Relaxed crystal structures

Ho3O4Cl (Cmcm), relaxed in r2SCAN+rVV10:
{"group": "Cmcm", "cell": {"a": 3.972, "b": 11.501, "c": 11.484}, "sites": [["Ho", "4c", 0, 0.3752, 0.25], ["Ho", "8f", 0, 0.3214, 0.6011], ["O", "4c", 0, 0.5601, 0.25], ["O", "4c", 0, 0.8006, 0.25], ["O", "8f", 0, 0.2667, 0.0888], ["Cl", "4a", 0, 0, 0]]}

HoICl2 (C2/m), relaxed in r2SCAN+rVV10:
{"group": "C2/m", "cell": {"a": 6.681, "b": 12.775, "c": 6.441, "beta": 101.29}, "sites": [["Ho", "4g", 0, 0.1687, 0], ["I", "4i", 0.2228, 0, 0.2777], ["Cl", "8j", 0.2223, 0.3112, 0.2333]]}

Ho2GeCl2 (P-3m1), relaxed in r2SCAN+rVV10:
{"group": "P-3m1", "cell": {"a": 4.03, "c": 9.105}, "sites": [["Ho", "2d", "1/3", "2/3", 0.175], ["Ge", "1a", 0, 0, 0], ["Cl", "2d", "1/3", "2/3", 0.6557]]}

HoTiO3Cl (C2/m), relaxed in r2SCAN+rVV10:
{"group": "C2/m", "cell": {"a": 9.724, "b": 3.864, "c": 9.704, "beta": 106.94}, "sites": [["Ho", "4i", 0.2209, 0, 0.2026], ["Ti", "4i", 0.3818, 0, 0.571], ["O", "4i", 0.1677, 0, 0.4342], ["O", "4i", 0.3514, 0, 0.7516], ["O", "4i", 0.421, 0, 0.3745], ["Cl", "4i", 0.1123, 0, 0.9032]]}

NaHoCl4 (P-1), relaxed in r2SCAN+rVV10:
{"group": "P-1", "cell": {"a": 6.442, "b": 6.611, "c": 6.893, "alpha": 89.66, "beta": 88.37, "gamma": 79.84}, "sites": [["Na", "2i", 0.2244, 0.1901, 0.0434], ["Ho", "2i", 0.2104, 0.7001, 0.4437], ["Cl", "2i", 0.0569, 0.4986, 0.7468], ["Cl", "2i", 0.0912, -0.0021, 0.7117], ["Cl", "2i", 0.3943, 0.7811, 0.126], ["Cl", "2i", 0.4265, 0.3054, 0.3844]]}

NaHoCl4 (P2/c), relaxed in r2SCAN+rVV10:
{"group": "P2/c", "cell": {"a": 6.245, "b": 7.567, "c": 6.694, "beta": 91.26}, "sites": [["Na", "2f", 0.5, 0.645, 0.25], ["Ho", "2e", 0, 0.1582, 0.25], ["Cl", "4g", 0.2313, 0.1039, 0.9294], ["Cl", "4g", 0.2529, 0.3805, 0.4115]]}

HoBr3 (C2/m), relaxed in r2SCAN+rVV10:
{"group": "C2/m", "cell": {"a": 7.021, "b": 12.133, "c": 6.768, "beta": 110.14}, "sites": [["Ho", "4g", 0, 0.1664, 0], ["Br", "4i", 0.2305, 0, 0.2527], ["Br", "8j", 0.2561, 0.3259, 0.2469]]}
